Relaxed structures: amorphous SiO2/HfO2 with an oxide layer of 75% Be and 25% Nb

Each slab has the added oxide between SiO2 below and HfO2 above. Learned potentials melted, quenched and relaxed it. DFT then relaxed only its middle, for up to 12 steps.

A slab (Be6Hf24Nb2O107Si24), relaxed in r2SCAN:
163
Lattice="10.5 0 0 0 10.5 0 0 0 28" pbc="T T F"
O 6.786 10.088 5.222
O 9.535 0.22 5.427
O 4.285 0.281 5.415
O 1.712 0.873 5.35
O 4.627 8.132 5.481
O 4.343 5.45 5.729
O 7.779 2.079 5.781
O 3.583 2.873 5.774
O 2.183 6.984 5.797
Si 5.308 9.598 5.833
Si 8.001 0.454 5.96
Si 3.167 1.306 5.983
O 9.868 6.897 6.106
Si 0.483 0.132 6.162
Si 3.774 6.914 6.193
O 8.024 4.979 6.373
O 0.832 9.074 6.435
Si 4.42 4.039 6.557
Si 0.841 7.464 6.585
Si 7.532 3.424 6.705
O 5.934 3.531 6.763
Si 8.569 6.41 6.996
O 7.524 7.674 7.237
O 5.565 9.463 7.43
O 7.997 10.326 7.489
O 0.487 0.898 7.609
O 3.092 1.121 7.588
O 3.866 6.94 7.837
Si 7.041 9.083 7.991
O 8.294 2.97 8.056
O 3.903 4.361 8.071
O 1.005 6.893 8.108
O 9.058 6.115 8.506
Si 1.804 0.98 8.553
Si 3.947 5.738 8.944
Si 0.03 6.207 9.194
O 1.71 2.387 9.339
O 2.064 10.106 9.312
O 6.045 2.117 9.626
Si 7.624 2.617 9.556
O 7.136 8.757 9.604
O 0.357 4.692 9.744
O 5.291 5.878 9.885
O 2.729 5.895 10.007
O 8.365 1.384 10.295
O 0.15 7.427 10.261
Si 1.028 3.346 10.433
O 7.904 3.956 10.429
O 10.055 10.06 10.386
O 3.932 8.723 10.686
Si 2.948 9.963 10.662
O 3.753 0.9 10.801
Si 5.319 1.403 10.962
Si 0.338 8.814 11.075
Si 6.732 9.06 11.134
Si 9.645 0.956 11.177
O 0.038 2.322 11.214
O 6.064 10.473 11.223
O 2.118 3.908 11.511
Si 5.407 6.12 11.48
Si 2.517 5.479 11.581
O 1.715 9.46 11.649
Si 8.017 4.553 11.926
O 5.772 7.757 11.868
O 9.289 5.563 12.046
O 6.662 5.43 12.149
O 5.598 2.353 12.195
O 3.993 5.828 12.22
Be 4.277 8.547 12.158
O 1.349 6.247 12.393
O 10.09 8.216 12.426
O 7.682 8.929 12.466
O 9.505 0.399 12.68
Si 10.303 6.587 12.84
O 8.008 3.369 13.027
Be 9.108 9.392 13.18
Be 6.637 2.469 13.268
Be 6.687 8.136 13.407
O 4.038 9.2 13.414
Be 10.258 0.468 14.201
O 9.934 6.572 14.374
O 1.335 0.629 14.537
O 6.805 1.968 14.701
O 9.58 9.468 14.65
O 6.677 7.658 14.753
O 9.692 1.665 15.034
Hf 2.945 9.841 14.968
O 1.752 8.277 15.096
O 4.381 0.998 15.19
Hf 8.386 3.202 15.201
O 7.223 4.909 15.27
Be 7.297 6.427 15.386
Hf 10.491 8.037 15.759
Nb 5.666 1.38 16.347
Hf 0.79 1.543 16.394
O 4.244 9.277 16.501
O 9.972 3.587 16.606
O 4.925 3.2 16.682
O 1.997 3.127 16.908
O 2.223 6.067 16.878
O 10.192 6.301 16.913
O 4.996 6.468 16.872
O 7.494 6.738 16.914
O 6.904 10.254 16.912
O 1.959 10.459 16.856
O 7.435 2.899 16.962
Hf 5.957 8.302 17.125
Hf 6.121 4.785 17.238
Nb 0.933 4.837 17.43
O 9.678 8.67 17.58
O 9.876 1.2 17.86
O 4.686 1.136 18.044
Hf 3.275 9.95 18.347
Hf 8.47 10.168 18.343
Hf 3.546 2.934 18.367
Hf 8.847 3.002 18.44
Hf 3.549 6.565 18.385
Hf 8.856 6.667 18.387
O 4.693 4.724 18.677
O 7.546 4.847 18.75
O 4.782 8.296 18.703
O 10.094 4.79 18.848
O 2.242 8.24 18.849
O 2.204 4.724 18.928
O 7.485 8.348 18.852
O 2.337 1.347 18.955
O 7.603 1.403 18.981
O 3.421 3.066 20.529
O 8.672 3.062 20.525
O 3.421 6.564 20.527
O 8.67 6.56 20.525
O 3.421 10.062 20.527
O 8.67 10.06 20.526
O 0.892 3.062 20.724
O 6.143 3.061 20.722
O 0.893 6.563 20.722
O 6.142 6.561 20.721
O 0.893 10.063 20.723
O 6.142 10.061 20.721
Hf 2.005 1.313 21.011
Hf 7.255 1.311 21.007
Hf 2.006 4.814 21.011
Hf 7.256 4.811 21.008
Hf 2.007 8.313 21.01
Hf 7.255 8.312 21.008
Hf 4.67 3.061 22.113
Hf 9.918 3.061 22.111
Hf 4.669 6.561 22.111
Hf 9.918 6.56 22.111
Hf 4.669 10.06 22.112
Hf 9.919 10.06 22.112
O 0.563 1.311 22.535
O 3.372 1.314 22.486
O 5.814 1.311 22.534
O 8.621 1.314 22.483
O 0.562 4.811 22.533
O 3.372 4.818 22.487
O 5.814 4.81 22.533
O 8.621 4.813 22.484
O 0.563 8.312 22.535
O 3.372 8.314 22.486
O 5.815 8.31 22.531
O 8.621 8.312 22.483

A slab (Be6Hf24Nb2O107Si24), relaxed in r2SCAN:
163
Lattice="10.5 0 0 0 10.5 0 0 0 28" pbc="T T F"
O 10.209 9.089 5.274
O 5.078 9.391 5.339
O 7.659 10.104 5.264
O 9.969 1.146 5.361
O 5.818 1.536 5.379
O 4.571 6.675 5.455
O 2.568 8.235 5.474
O 1.618 2.688 5.625
Si 6.171 0 5.84
O 4.926 4.071 5.826
Si 9.177 10.267 5.794
O 2.42 5.132 5.866
Si 4.148 8.184 5.928
O 7.561 3.459 6.014
Si 1.2 8.951 5.988
O 1.77 10.483 6
Si 0.911 1.338 6.13
Si 6.017 2.934 6.218
Si 4.015 5.354 6.243
Si 1.333 4.062 6.459
O 10.188 4.301 6.466
Si 8.727 3.839 7.103
O 0.701 8.116 7.292
O 9.097 10.41 7.434
O 6.209 0.022 7.47
O 4.386 8.223 7.551
O 0.667 1.459 7.73
O 5.759 2.565 7.789
O 4.184 5.686 7.852
O 1.819 3.884 7.981
O 8.077 5.046 7.964
O 8.884 2.545 8.076
Si 9.695 1.157 8.32
Si 5.887 1.155 8.58
Si 4.749 7.035 8.611
O 6.361 6.863 8.822
Si 0.97 7.788 8.827
O 1.862 6.437 8.869
Si 1.645 4.872 9.245
Si 7.239 5.582 9.238
O 4.512 0.94 9.443
O 10.047 7.436 9.474
O 7.07 1.126 9.704
O 0.098 4.801 9.743
O 1.685 8.949 9.68
O 9.888 0.703 9.829
O 6.263 4.5 9.975
O 4.165 7.236 10.097
O 2.72 4.477 10.377
O 8.275 5.923 10.419
Si 9.861 6.114 10.406
Si 4.156 0.756 11.013
Si 7.085 1.257 11.327
Si 1.906 9.207 11.261
Si 10.006 0.62 11.417
Be 3.446 7.067 11.38
O 3.361 9.914 11.351
O 3.008 1.804 11.513
Si 6.247 4.119 11.548
O 5.601 0.711 11.813
O 7.157 2.801 11.794
O 0.013 6.37 11.806
O 0.54 9.907 11.826
O 8.44 0.531 11.917
Si 3.23 4.446 11.907
O 0.3 1.923 11.976
O 4.716 3.795 11.967
O 2.317 7.926 12.155
O 6.85 5.284 12.502
O 3.382 5.943 12.501
Si 1.8 2.132 12.556
O 2.036 3.735 12.776
Be 10.429 6.448 13.262
Be 2.409 6.907 13.444
O 1.948 1.539 14.05
O 9.109 6.383 14.034
Nb 7.308 6.229 14.065
O 5.373 6.792 14.138
O 1.148 6.482 14.155
O 7.219 8.191 14.843
O 3.652 3.983 14.858
O 6.955 4.905 15.302
O 3.309 7.33 15.268
Hf 2.007 3.044 15.399
Hf 5.207 8.402 15.447
Be 0.723 5.824 15.463
O 8.302 0.171 15.614
O 0.623 4.319 15.629
Hf 4.57 5.481 15.557
Be 7.945 9.174 15.775
O 6.259 9.748 16.747
O 0.99 1.803 16.787
O 0.691 6.597 16.822
O 5.46 7.08 16.809
O 3.753 9.447 16.793
O 6.387 2.211 17.043
O 8.805 2.47 16.989
O 1.236 9.398 17.109
Nb 7.734 0.805 17.229
Hf 7.577 4.103 17.244
O 5.452 4.541 17.169
Hf 2.489 7.68 17.217
O 8.612 8.771 17.208
O 3.233 2.696 17.273
O 3.19 5.629 17.336
O 8.279 6.084 17.374
Hf 2.491 0.58 17.454
Be 2.794 4.193 18.141
Si 8.08 7.5 18.087
Hf 10.389 2.405 18.385
O 9.337 0.569 18.474
Hf 5.018 2.641 18.536
Hf 10.471 5.818 18.543
Hf 5.2 9.474 18.5
O 9.33 4.163 18.59
Hf 4.917 5.93 18.632
Hf 10.405 9.299 18.587
O 4.124 0.704 18.687
O 1.343 4.143 18.822
O 3.968 7.761 18.776
O 6.694 7.675 18.938
O 6.718 0.405 18.98
O 1.329 7.598 19.023
O 1.331 0.593 19.05
O 6.669 4.037 19.072
O 9.322 7.539 19.149
O 3.943 4.199 19.237
O 0.218 2.361 20.654
O 5.469 2.364 20.658
O 0.223 5.864 20.657
O 5.472 5.862 20.657
O 0.221 9.366 20.657
O 5.472 9.365 20.659
O 2.747 2.363 20.856
O 7.997 2.362 20.854
O 2.75 5.861 20.855
O 8 5.863 20.852
O 2.749 9.363 20.855
O 7.998 9.363 20.861
Hf 1.636 0.612 21.14
Hf 6.886 0.613 21.143
Hf 1.636 4.113 21.141
Hf 6.885 4.112 21.141
Hf 1.638 7.612 21.141
Hf 6.887 7.612 21.142
Hf 4.221 2.362 22.245
Hf 9.473 2.361 22.241
Hf 4.224 5.861 22.244
Hf 9.472 5.861 22.242
Hf 4.223 9.363 22.244
Hf 9.476 9.361 22.245
O 0.271 0.613 22.614
O 5.519 0.614 22.616
O 0.268 4.112 22.612
O 5.519 4.111 22.614
O 0.27 7.614 22.613
O 5.52 7.611 22.615
O 3.078 0.613 22.667
O 8.33 0.614 22.669
O 3.077 4.113 22.67
O 8.328 4.113 22.665
O 3.079 7.613 22.666
O 8.329 7.61 22.668

A slab (Be6Hf24Nb2O107Si24), relaxed in r2SCAN:
163
Lattice="10.5 0 0 0 10.5 0 0 0 29" pbc="T T F"
O 7.376 3.233 5.374
O 6.539 0.26 5.782
Si 7.037 1.801 6.159
O 9.09 5.178 6.274
O 6.461 5.6 6.328
Si 7.638 4.477 6.415
O 8.537 1.467 6.687
O 10.352 9.984 6.743
O 4.227 7.091 6.788
O 6.605 8.215 6.846
O 5.668 2.308 6.899
O 0.634 2.072 6.967
O 10.481 7.232 7.002
Si 6.073 9.755 6.998
O 4.453 9.65 7.135
Si 5.798 6.813 7.157
Si 9.944 0.983 7.273
O 2.06 8.692 7.269
O 3.15 3.108 7.364
O 0.946 4.693 7.376
Si 10.15 5.696 7.399
Si 0.469 8.68 7.519
Si 3.575 8.362 7.605
Si 1.544 3.213 7.705
O 7.687 3.846 7.913
Si 4.573 2.698 8.025
O 6.627 10.364 8.414
O 5.784 6.479 8.764
O 9.738 0.863 8.874
O 5.279 3.87 8.939
O 9.519 5.755 8.893
O 4.537 1.378 8.981
O 0.088 8.867 9.101
O 3.736 7.984 9.194
O 1.504 2.949 9.293
Si 6.876 3.673 9.297
Si 5.978 0.838 9.546
O 6.975 2.118 9.756
Si 4.529 6.73 9.895
Si 10.267 10.302 9.955
Si 9.201 4.956 10.304
O 3.507 5.487 10.335
O 7.598 4.646 10.357
O 9.922 3.511 10.616
Si 0.805 2.63 10.669
O 0.671 0.974 10.827
O 5.946 0.058 10.935
O 9.15 9.718 10.945
O 5.011 7.286 11.362
O 9.575 5.937 11.511
Si 3.207 4.443 11.601
O 1.864 3.423 11.655
O 4.493 3.545 11.841
O 0.853 7.938 11.948
Si 6.261 0.131 12.534
Si 10.232 6.978 12.533
Si 9.054 9.554 12.54
Si 4.621 8.082 12.715
O 2.845 5.374 12.926
O 3.134 8.754 12.876
Be 4.813 2.654 12.995
Be 1.586 8.773 12.961
O 5.702 9.208 13.03
O 7.827 10.481 12.989
O 9.032 7.998 13.052
O 10.428 10.209 13.149
O 5.649 1.436 13.18
O 0.437 6.066 13.733
O 9.874 2.189 13.982
O 1.74 1.204 14.221
Si 1.849 5.423 14.183
O 4.563 7.259 14.155
Si 0.122 0.825 14.305
O 3.915 2.996 14.35
Be 10.296 3.556 14.347
O 1.408 3.811 14.627
O 1.365 8.684 14.622
Si 2.456 2.484 14.827
O 9.284 4.513 14.963
Nb 3.19 8.243 15.078
O 6.412 3.933 15.177
O 4.07 9.834 15.355
O 2.511 6.08 15.506
O 10.293 0.083 15.724
Be 0.254 9.047 15.741
Nb 8.057 3.84 16.098
Hf 4.914 3.229 16.231
Be 4.837 0.009 16.419
O 2.85 2.19 16.385
O 5.582 1.347 16.477
O 8.854 2.284 16.662
O 10.206 7.992 16.706
O 2.84 8.125 16.932
O 4.081 4.643 17.496
O 8.434 4.997 17.592
O 6.484 3.371 17.755
Hf 2.868 6.343 17.784
O 0.997 10.362 17.945
O 0.895 5.593 18.044
Hf 9.531 6.741 17.971
O 4.519 10.224 17.959
O 7.905 0.197 18.15
Hf 2.655 1.064 18.148
Hf 9.774 1.111 18.07
O 7.615 7.458 18.279
Hf 6.121 1.319 18.519
O 4.715 7.059 18.461
O 1.257 2.394 18.59
O 4.174 2.24 18.793
Be 6.226 6.893 19.027
O 9.419 2.767 19.246
Hf 7.861 4.015 19.443
Hf 4.672 4.068 19.439
Hf 0.762 4.139 19.454
O 2.481 7.82 19.469
O 9.79 8.017 19.523
Hf 4.382 8.823 19.516
Hf 7.874 9.103 19.519
Hf 0.965 9.14 19.561
O 2.75 4.923 19.817
O 6.261 5.404 19.82
O 9.757 0.042 19.92
O 9.585 5.277 19.943
O 2.705 10.464 19.933
O 6.349 2.733 20.029
O 6.146 10.471 19.993
O 6.18 8.056 20.1
O 0.948 4.12 21.598
O 4.442 4.121 21.596
O 7.945 4.125 21.592
O 0.942 9.371 21.594
O 4.451 9.373 21.593
O 7.941 9.373 21.595
O 0.944 1.396 21.794
O 4.447 1.396 21.788
O 7.945 1.401 21.779
O 0.947 6.646 21.79
O 4.445 6.648 21.786
O 7.944 6.649 21.787
Hf 2.694 0.284 22.077
Hf 6.197 0.281 22.077
Hf 9.692 0.283 22.078
Hf 2.696 5.531 22.082
Hf 6.194 5.533 22.077
Hf 9.695 5.535 22.077
Hf 0.945 2.869 23.182
Hf 4.447 2.866 23.179
Hf 7.945 2.868 23.174
Hf 0.945 8.117 23.178
Hf 4.446 8.117 23.177
Hf 7.944 8.118 23.178
O 6.193 4.158 23.547
O 9.693 4.161 23.549
O 2.695 9.411 23.546
O 9.69 9.411 23.55
O 2.697 1.718 23.605
O 6.199 1.716 23.602
O 9.69 1.72 23.605
O 2.694 4.159 23.556
O 2.697 6.97 23.605
O 6.194 6.967 23.604
O 9.695 6.969 23.603
O 6.194 9.41 23.553

A slab (Be6Hf24Nb2O107Si24), relaxed in r2SCAN:
163
Lattice="10.5 0 0 0 10.5 0 0 0 28" pbc="T T F"
O 6.931 1.698 5.091
O 6.355 4.455 5.321
O 7.755 9.486 5.315
O 8.863 3.273 5.44
O 6.727 7.056 5.59
Si 7.271 3.165 5.735
O 9.401 7.14 5.678
Si 6.895 0.259 5.893
O 0.881 2.665 5.928
O 5.298 10.439 5.895
O 4.234 6.1 6.005
Si 8.002 7.991 5.977
Si 5.842 5.8 6.136
O 1.516 6.285 6.144
O 3.029 1.208 6.513
O 3.01 3.944 6.536
Si 10.006 3.238 6.577
Si 2.876 5.554 6.729
Si 10.464 6.344 6.684
Si 2.219 2.569 6.847
O 10.113 4.796 7.023
Si 4.367 0.51 7.099
O 7.133 3.147 7.348
O 7.339 0.576 7.452
O 8.03 8.326 7.562
O 6.109 5.636 7.723
O 9.803 2.257 7.896
O 5.075 1.674 8.001
O 10.271 7.116 8.108
O 4.183 9.731 8.061
Si 6.678 1.872 8.218
O 2.779 5.827 8.329
O 1.797 2.549 8.427
Si 8.895 7.682 8.767
Si 0.377 2.827 9.17
Si 6.275 6.375 9.167
O 5.459 7.784 9.289
O 7.86 6.628 9.455
Si 4.578 9.128 9.499
O 0.693 4.437 9.554
Si 2.125 5.212 9.691
O 6.968 1.837 9.773
O 9.575 8.695 9.766
O 3.182 8.764 10.246
O 5.678 5.351 10.251
O 3.245 4.264 10.392
O 5.298 10.275 10.379
O 0.098 2.169 10.625
Si 6.637 0.593 10.796
O 1.96 6.461 10.815
O 7.82 10.053 10.758
Si 4.608 4.65 11.216
Si 2.177 8.105 11.283
O 0.803 8.776 11.611
Nb 9.358 9.255 11.558
O 7.816 3.784 11.776
O 5.213 3.41 12.008
O 6.6 1.313 12.22
Si 0.067 1.803 12.25
O 4.067 5.686 12.333
O 9.816 0.394 12.389
Be 2.557 6.09 12.35
Si 6.689 2.912 12.48
O 8.421 8.095 12.556
Be 8.979 4.116 12.659
O 2.888 7.729 12.732
O 1.579 1.744 12.844
O 9.737 2.821 13.235
Be 4.411 6.935 13.241
O 9.409 5.391 13.329
O 1.649 5.457 13.393
O 5.814 7.405 13.544
Be 7.317 7.748 13.573
O 3.86 0.783 13.849
Si 2.253 0.962 14.106
O 6.977 2.999 14.103
Si 0.199 5.789 14.134
O 1.572 10.014 14.291
O 0.225 7.327 14.661
O 3.695 6.56 14.831
O 6.35 10.456 14.79
O 3.865 3.611 14.877
Hf 2.188 8.301 14.939
Si 4.784 0.036 15.004
O 7.756 7.821 15.06
Hf 8.721 2.351 15.233
O 4.073 9.075 15.183
Nb 2.703 4.941 15.276
O 9.2 0.548 15.364
O 0.653 4.822 15.425
O 2.02 1.73 15.54
O 6.213 5.212 15.568
Hf 5.734 7.137 15.681
Hf 5.701 3.394 15.768
Be 9.194 7.428 15.786
Hf 7.855 9.789 16.204
O 4.436 1.103 16.321
O 7.123 2.006 16.42
O 9.194 6.102 16.566
Be 10.181 4.926 16.715
O 6.089 8.784 16.742
O 9.469 3.407 16.769
O 2.07 7.924 16.828
Si 2.847 1.349 16.93
O 2.747 5.111 17.039
O 9.223 8.493 16.984
O 2.229 0.053 17.634
O 5.508 6.607 17.73
O 5.606 3.489 17.766
O 2.884 2.611 17.899
O 7.435 10.411 18.06
Hf 6.236 1.456 18.317
O 0.216 5.186 18.284
Hf 9.278 6.97 18.47
Hf 2.197 8.807 18.558
O 4.921 0.06 18.732
Hf 5.822 8.789 18.684
Hf 9.27 3.624 18.802
Hf 2.158 4.199 18.85
O 7.97 5.19 18.878
Hf 5.823 5.159 18.976
O 0.504 7.937 19.205
O 3.946 8.098 19.236
O 7.652 2.52 19.284
O 0.588 2.906 19.316
O 7.579 7.862 19.257
O 3.981 4.608 19.506
O 2.313 1.173 20.89
O 5.816 1.174 20.89
O 9.311 1.167 20.887
O 2.307 6.422 20.888
O 5.814 6.424 20.885
O 9.316 6.417 20.886
O 2.314 3.698 21.079
O 5.813 3.7 21.076
O 9.313 3.693 21.082
O 2.313 8.948 21.079
O 9.315 8.945 21.079
O 5.813 8.95 21.077
Hf 0.563 2.58 21.371
Hf 4.063 2.583 21.371
Hf 7.562 2.58 21.372
Hf 0.562 7.828 21.372
Hf 4.061 7.834 21.369
Hf 7.562 7.832 21.367
Hf 2.312 5.166 22.47
Hf 5.813 5.167 22.467
Hf 9.313 5.165 22.471
Hf 2.313 10.415 22.472
Hf 5.814 10.416 22.47
Hf 9.313 10.414 22.47
O 0.561 1.205 22.842
O 4.063 1.208 22.842
O 7.563 1.207 22.846
O 0.56 6.456 22.847
O 4.061 6.458 22.838
O 7.562 6.459 22.838
O 0.564 4.015 22.897
O 4.064 4.017 22.896
O 7.56 4.017 22.897
O 0.563 9.264 22.898
O 4.064 9.266 22.898
O 7.562 9.266 22.894

A slab (Be6Hf24Nb2O107Si24), relaxed in r2SCAN:
163
Lattice="10.5 0 0 0 10.5 0 0 0 28" pbc="T T F"
O 0.493 5.216 5.022
O 2.573 7.153 5.21
O 10.473 7.84 5.465
O 10.097 2.412 5.625
Si 1.056 6.641 5.647
O 5.292 7.533 5.729
O 3.752 9.564 5.762
O 7.954 8.522 5.875
Si 0.107 3.94 6.014
O 7.368 5.939 6.089
Si 3.743 7.962 6.062
O 5.491 1.182 6.228
Si 6.806 7.455 6.345
Si 9.496 8.738 6.417
O 10.063 10.273 6.352
O 2.925 1.389 6.501
Si 4.159 0.345 6.654
Si 9.605 1.288 6.734
O 1.523 3.655 6.718
O 8.011 1.134 6.762
O 6.892 3.44 6.882
O 9.396 4.462 6.952
Si 7.82 4.749 7.115
Si 6.64 1.864 7.159
O 1.114 6.364 7.239
Si 2.595 2.684 7.391
O 3.295 7.754 7.626
O 3.906 3.559 7.711
O 6.683 7.696 7.957
O 9.544 8.254 7.978
O 10.08 1.79 8.228
O 5.128 5.672 8.179
O 4.412 10.347 8.19
Si 2.109 6.927 8.371
O 7.615 5.301 8.633
O 6.284 1.548 8.725
O 2.072 2.208 8.828
Si 4.027 4.717 8.831
Si 6.416 6.373 8.841
O 2.698 5.621 9.132
O 1.352 8.021 9.292
Si 10.299 8.531 9.347
Si 5.245 0.44 9.434
O 10.004 10.062 9.601
Si 10.167 1.148 9.767
O 3.892 0.918 10.305
Si 2.495 1.748 10.315
O 4.568 4.286 10.323
O 6.142 6.982 10.321
O 6.02 9.837 10.258
O 1.068 1.098 10.693
O 9.031 1.771 10.681
O 9.759 7.751 10.658
Be 5.653 8.541 10.925
O 2.801 2.865 11.442
Be 8.976 2.955 11.558
O 9.949 4.095 11.614
Si 4.269 3.49 11.728
Be 6.708 6.65 11.726
O 5.502 2.402 11.825
O 4.094 8.743 11.783
Si 10.434 7.957 12.112
Be 2.814 9.49 12.119
O 7.361 5.442 12.221
O 1.248 8.955 12.277
O 6.263 7.913 12.492
O 0.378 6.506 12.633
O 7.254 0.423 12.843
O 7.827 2.949 12.827
Si 10.445 4.927 12.861
Si 6.532 1.879 12.95
O 9.247 8.645 12.98
O 4.16 4.229 13.191
Si 4.83 8.213 13.174
O 2.764 0.045 13.292
O 1.394 4.421 13.407
Si 7.748 4.548 13.467
Be 1.331 10.03 13.463
O 3.888 6.973 13.635
O 9.257 4.876 13.991
Nb 8.497 10.056 13.98
Nb 2.652 5.612 14.146
O 5.637 1.809 14.322
O 0.122 10.33 14.349
O 5.022 9.264 14.356
O 6.653 4.458 14.607
Hf 3.949 0.298 15.039
O 8.809 1.167 15.081
O 0.903 2.26 15.307
Hf 4.982 3.584 15.253
O 1.555 6.434 15.348
O 7.735 9.114 15.304
Si 10.39 1.067 15.432
O 3.369 4.837 15.697
O 3.543 2.131 15.914
O 2.483 9.808 15.88
O 5.198 0.023 16.864
O 0.194 0.603 17.025
O 5.633 3.957 17.041
O 0.497 4.171 17.141
Hf 6.879 9.328 17.143
Hf 1.823 2.436 17.155
Hf 1.836 5.693 17.274
O 6.015 7.436 17.294
O 0.914 7.634 17.473
Hf 1.724 9.536 17.649
O 8.069 0.157 17.848
O 2.864 3.836 18.096
O 2.637 0.899 18.224
Be 7.271 6.644 18.209
O 3.499 6.169 18.297
O 8.123 8.079 18.278
O 8.61 5.746 18.396
Hf 4.539 0.529 18.727
Hf 4.726 4.237 18.689
O 3.328 9.052 18.677
Hf 9.528 0.916 18.829
O 8.531 2.607 18.807
Hf 9.742 4.123 18.758
Hf 9.9 7.474 18.808
Hf 4.725 7.604 18.797
O 0.589 2.381 19.148
O 5.342 2.324 19.221
O 0.636 5.797 19.242
O 5.836 9.432 19.222
O 0.246 9.452 19.213
O 5.997 5.914 19.28
O 4.615 0.623 20.901
O 9.866 0.62 20.897
O 4.615 4.126 20.903
O 9.867 4.121 20.893
O 4.614 7.623 20.904
O 9.864 7.62 20.894
O 1.895 0.619 21.1
O 7.145 0.619 21.087
O 1.896 4.118 21.097
O 7.145 4.119 21.088
O 1.895 7.621 21.099
O 7.142 7.617 21.095
Hf 0.782 2.369 21.382
Hf 6.03 2.369 21.378
Hf 0.783 5.869 21.379
Hf 6.028 5.867 21.386
Hf 0.781 9.368 21.382
Hf 6.03 9.369 21.381
Hf 3.369 0.619 22.489
Hf 8.616 0.617 22.479
Hf 3.368 4.119 22.49
Hf 8.618 4.116 22.478
Hf 3.368 7.619 22.491
Hf 8.619 7.615 22.48
O 2.222 2.369 22.914
O 4.665 2.372 22.855
O 7.472 2.367 22.902
O 9.913 2.372 22.853
O 2.222 5.87 22.91
O 4.665 5.87 22.865
O 7.473 5.865 22.908
O 9.914 5.866 22.85
O 2.224 9.37 22.913
O 4.667 9.372 22.859
O 7.473 9.37 22.903
O 9.914 9.365 22.853

A slab (Be6Hf24Nb2O107Si24), relaxed in r2SCAN:
163
Lattice="10.5 0 0 0 10.5 0 0 0 28" pbc="T T F"
O 1.396 0.926 5.247
O 4.021 1.155 5.289
O 2.792 8.955 5.294
O 6.609 2.054 5.443
O 0.823 3.657 5.553
Si 2.76 0.124 5.707
O 9.337 1.757 5.694
O 4.261 6.503 5.744
O 4.731 3.863 5.817
Si 0.438 2.083 5.937
Si 5.057 2.26 5.975
O 1.676 6.366 6.142
Si 2.963 7.455 6.125
Si 7.914 2.068 6.448
O 9.622 5.495 6.354
Si 0.707 5.04 6.491
Si 5.08 5.308 6.542
O 6.716 5.609 6.555
Si 8.201 5.135 7.124
O 8.079 3.522 7.152
O 2.84 0.066 7.327
O 0.707 1.94 7.519
O 7.493 1.018 7.638
O 5.08 1.998 7.588
O 3.342 8.028 7.602
O 5.368 9.921 7.901
O 1.086 4.467 8.003
O 4.499 5.243 8.072
Si 3.788 9.513 8.095
Si 6.01 0.874 8.317
O 8.447 5.785 8.581
Si 0.792 3.009 8.722
O 9.941 2.691 9.563
Si 4.218 5.698 9.585
O 8.431 8.082 9.67
O 3.557 9.392 9.713
O 8.731 0.273 9.83
O 1.963 2.715 9.818
O 5.804 1.08 9.881
O 3.055 6.785 9.901
Si 8.732 6.494 10.021
O 3.884 4.318 10.302
O 5.583 6.175 10.281
Si 9.663 1.417 10.518
O 7.1 3.867 10.483
O 10.202 6.049 10.575
Si 2.83 8.227 10.598
Si 8.318 9.388 10.601
O 1.268 8.64 10.693
Si 2.699 3.542 11.018
O 0.44 0.579 11.05
Si 6.522 5.187 11.19
O 7.799 6.187 11.328
O 6.93 9.777 11.333
Si 5.945 0.568 11.393
Be 7.444 2.758 11.396
O 1.657 4.586 11.66
Si 0.425 9.584 11.7
O 8.847 2.101 11.769
O 9.374 9.134 11.788
Si 0.278 5.403 11.98
O 3.575 2.706 12.149
O 3.33 8.156 12.14
O 6.3 1.996 12.152
O 4.727 0.004 12.268
O 5.762 4.646 12.54
Be 5.16 3.144 12.689
O 9.81 4.383 12.725
O 0.676 6.658 12.949
Be 9.579 2.937 12.968
Be 2.928 1.699 13.149
O 1.477 1.422 13.198
O 0.842 9.314 13.242
Si 3.529 7.826 13.696
O 4.009 6.298 13.815
Si 4.956 10.418 13.895
Si 0.686 7.862 14.019
O 3.811 0.979 14.343
O 9.559 2.197 14.326
O 5.003 3.215 14.345
O 4.598 8.886 14.309
O 6.443 0.281 14.399
Nb 5.066 5.066 14.737
O 2.22 7.901 14.699
Hf 0.909 1.347 15.017
O 6.688 5.807 14.952
O 9.969 7.773 15.049
Hf 8.163 0.988 15.221
Be 3.946 2.308 15.247
O 2.416 2.888 15.197
O 9.811 10.443 15.52
Be 7.882 6.217 15.789
O 4.181 5.024 16.449
O 1.69 0.11 16.552
O 7.746 7.564 16.615
O 8.241 2.322 16.706
O 8.448 5.098 16.723
O 4.257 2.376 16.783
O 4.492 7.638 16.84
Hf 9.554 8.742 16.839
O 7.687 10.205 16.833
O 0.61 2.427 16.872
O 4.526 10.165 17
Hf 2.584 3.554 17.14
O 0.778 4.888 17.086
O 0.953 8.061 17.138
Hf 2.817 8.895 17.198
Hf 6.096 8.861 17.297
Nb 9.652 3.663 17.419
Hf 0.955 0.912 18.382
Hf 4.486 1.17 18.38
Hf 4.476 6.149 18.351
Hf 0.938 6.442 18.434
Hf 7.838 1.086 18.464
Hf 7.811 6.195 18.467
O 9.545 7.348 18.475
O 6.213 2.098 18.631
O 2.576 2.172 18.634
O 2.766 7.379 18.636
O 9.78 10.138 18.575
O 6.193 7.45 18.707
O 9.608 2.284 18.798
O 2.797 4.877 18.785
O 6.171 4.962 18.821
O 9.551 4.835 18.938
O 2.594 10.073 18.871
O 6.239 10.083 18.913
O 0.926 0.752 20.522
O 4.436 0.752 20.524
O 7.925 0.752 20.525
O 0.93 6.003 20.522
O 4.434 6 20.523
O 7.928 6.002 20.523
O 0.93 3.472 20.711
O 4.432 3.471 20.713
O 7.934 3.472 20.715
O 0.926 8.723 20.725
O 4.429 8.722 20.722
O 7.924 8.721 20.724
Hf 2.681 4.586 21
Hf 6.182 4.588 21
Hf 9.681 4.586 21.001
Hf 2.677 9.834 21.006
Hf 6.177 9.839 21.011
Hf 9.674 9.835 21.008
Hf 0.928 1.999 22.105
Hf 4.43 2 22.107
Hf 7.93 2.001 22.109
Hf 0.926 7.245 22.111
Hf 4.428 7.247 22.111
Hf 7.924 7.246 22.112
O 2.678 0.7 22.478
O 6.178 0.704 22.488
O 9.675 0.701 22.481
O 2.679 3.142 22.524
O 6.18 3.146 22.526
O 9.682 3.144 22.531
O 2.677 5.947 22.478
O 6.179 5.949 22.482
O 9.678 5.949 22.48
O 2.678 8.389 22.534
O 6.175 8.393 22.54
O 9.674 8.39 22.536
